Relaxed surfaces of TiCuS2 (R3m)

Miller indices refer to the conventional cell with roughly a = 3.5 Å, c = 19.0 Å. A slab's termination, or an adsorbate's site, needn't be the most stable one. Unless it was free, the lattice is the bulk crystal's, which may come from another functional.

A (10-14) slab (5 Cu, 10 S and 5 Ti atoms, net moment 1.7 μB), relaxed in r2SCAN with the first 8 atoms held:
20
Lattice="3.4546 0 0 0 7.487 0 0 0 25.9943" pbc="T T F"
Cu 1.727 3.917 11.049
S 0 7.364 12.414
Ti 1.727 1.605 12.504
S 0 3.42 12.54
Cu 0 5.511 13.581
S 1.727 1.471 14.945
Ti 0 3.199 15.036
S 1.727 5.014 15.072
S 0 4.242 7.264
S 0 0.057 7.448
Ti 1.727 5.841 7.743
Cu 0 2.239 8.244
S 1.727 1.883 9.925
Ti 0 0.109 9.99
S 1.727 5.824 10.026
Cu 1.727 7.065 16.082
Cu 0 1.03 17.08
Ti 1.727 4.737 17.354
S 0 3.111 17.653
S 0 6.453 17.83

A (10-11) slab (4 Cu, 8 S and 4 Ti atoms, net moment 0.2 μB), relaxed in r2SCAN with the first 8 atoms held:
16
Lattice="3.4546 0 0 -1.7273 6.4138 0 0 0 25.0808" pbc="T T F"
S 1.727 5.34 10.305
Cu 1.727 3.176 10.646
Ti 1.727 0.478 11.071
S 0 2.132 11.82
S 0 5.805 13.261
Cu 0 3.642 13.601
Ti 0 0.943 14.026
S 1.727 2.597 14.775
S 0 5.103 7.133
Cu 0 3.126 8.125
Ti 1.727 6.337 8.241
S 1.727 1.712 8.714
S 1.727 6.213 16.334
Ti 1.727 1.443 16.77
Cu 1.727 4.06 16.802
S 0 2.83 17.825

A (11-20) slab (6 Cu, 12 S and 6 Ti atoms, net moment 2.4 μB), relaxed in r2SCAN:
24
Lattice="5.9836 0 0 1.9945 6.3358 0 0 0 23.3366" pbc="T T F"
S 1.822 1.31 7.137
S 6.068 5.058 7.232
Ti 5.952 0.007 7.829
Cu 6.416 2.943 7.776
Cu 2.777 2.647 8.811
S 4.895 1.645 9.082
Ti 4.972 6.301 9.063
S 3.054 4.817 9.169
Ti 5.969 0.029 10.759
S 1.979 1.525 10.77
Cu 5.982 2.76 10.829
S 5.962 4.956 10.82
Cu 2.99 2.76 12.508
S 2.97 4.956 12.516
Ti 2.977 0.029 12.578
S 4.971 1.525 12.567
S 6.046 4.817 14.168
S 1.903 1.645 14.255
Ti 7.963 6.301 14.273
Cu 5.769 2.647 14.525
Ti 2.96 0.007 15.507
Cu 3.424 2.943 15.561
S 3.076 5.058 16.105
S 4.814 1.31 16.2
